Relaxed structures: CaIrP

Films of CaIrP were cut with (100) or (110) faces. Each has the bulk's composition, and bare surfaces. Indices refer to the conventional cell of the ordered crystal (I41md). The in-plane lattice was held at the bulk's, and all atoms relaxed.

CaIrP (I41md), relaxed in PBEsol:
{"group": "I4_1md", "cell": {"a": 4.132, "c": 13.206}, "sites": [["Ca", "4a", 0, 0, 0.0001], ["Ir", "4a", 0, 0, 0.5869], ["P", "4a", 0, 0, 0.4151]]}

The (100) surface of CaIrP (I41md), 8.3 Å film, relaxed in r2SCAN:
24
Lattice="13.2397 0 0 0 4.1623 0 0 0 19.2" pbc="T T F"
P 2.115 0 6.195
Ir 1.297 2.081 6.382
Ca 10.303 0 6.539
Ca 6.153 2.081 6.538
P 12.354 2.081 6.62
Ir 4.235 0 6.931
Ir 7.746 0 8.218
P 8.755 2.081 8.26
Ir 11.048 2.081 8.489
Ca 0.16 0 8.567
P 5.557 0 8.725
Ca 3.206 2.081 8.737
Ca 9.826 0 10.463
P 12.177 2.081 10.475
Ca 6.78 2.081 10.633
Ir 4.428 0 10.711
P 2.135 0 10.94
Ir 1.126 2.081 10.982
Ir 10.854 2.081 12.27
P 5.734 0 12.58
Ca 12.773 0 12.662
Ca 3.683 2.081 12.661
Ir 7.917 0 12.818
P 8.735 2.081 13.005

The (100) surface of CaIrP (I41md), 8.3 Å film, relaxed in PBEsol:
24
Lattice="13.206 0 0 0 4.1322 0 0 0 19.2" pbc="T T F"
P 2.113 0 6.205
Ir 1.296 2.066 6.404
Ca 10.269 0 6.568
Ca 6.137 2.066 6.57
P 12.321 2.066 6.615
Ir 4.225 0 6.94
Ir 7.726 0 8.229
P 8.732 2.066 8.276
Ir 11.02 2.066 8.482
Ca 0.163 0 8.567
P 5.54 0 8.739
Ca 3.201 2.066 8.741
Ca 9.804 0 10.46
P 12.143 2.066 10.461
Ca 6.766 2.066 10.633
Ir 4.417 0 10.718
P 2.129 0 10.924
Ir 1.123 2.066 10.971
Ir 10.828 2.066 12.26
P 5.718 0 12.585
Ca 12.74 0 12.63
Ca 3.666 2.066 12.632
Ir 7.899 0 12.796
P 8.716 2.066 12.995

The (110) surface of CaIrP (I41md), 11.7 Å film, relaxed in r2SCAN:
24
Lattice="7.2446 -0.0111 0 -2.3831 5.3824 0 0 0 23.2295" pbc="T T F"
P 1.055 0.266 6.515
Ca -1.175 2.674 6.458
Ir 3.775 5.151 6.606
Ca 2.449 2.678 7.83
Ir 0.278 4.801 7.914
P 4.606 0.513 7.998
Ir 4.986 2.249 9.439
P -0.165 3.127 9.4
Ca 4.869 5.347 9.351
Ca 3.6 -0.002 10.869
Ir 1.357 2.228 10.87
P 3.431 3.151 10.9
P 1 0.465 12.33
Ca 6.031 2.683 12.361
Ir 3.788 4.913 12.36
P 4.648 0.43 13.83
Ir 0.172 4.946 13.791
Ca 2.439 2.661 13.878
P -0.208 3.21 15.231
Ir 5.092 2.104 15.316
Ca -2.364 5.375 15.399
Ir 1.344 2.465 16.624
P 3.486 2.952 16.715
Ca 1.256 5.359 16.772

The (110) surface of CaIrP (I41md), 11.7 Å film, relaxed in PBEsol:
24
Lattice="7.2206 0.0015 0 -2.3659 5.3435 0 0 0 23.2295" pbc="T T F"
P 1.058 0.289 6.54
Ca -1.171 2.651 6.511
Ir 3.783 5.108 6.644
Ca 2.446 2.66 7.869
Ir 0.283 4.773 7.929
P 4.595 0.511 8.024
P -0.16 3.11 9.415
Ca 4.864 5.321 9.365
Ir 4.975 2.24 9.456
Ca 3.579 0.005 10.872
Ir 1.353 2.22 10.881
P 3.422 3.137 10.902
P 0.995 0.464 12.328
Ir 3.781 4.892 12.348
Ca 6.006 2.678 12.358
P 4.633 0.439 13.815
Ir 0.182 4.911 13.774
Ca 2.437 2.649 13.864
P -0.198 3.182 15.205
Ir 5.076 2.102 15.3
Ca -2.348 5.331 15.36
Ir 1.355 2.436 16.585
P 3.485 2.961 16.69
Ca 1.257 5.323 16.719
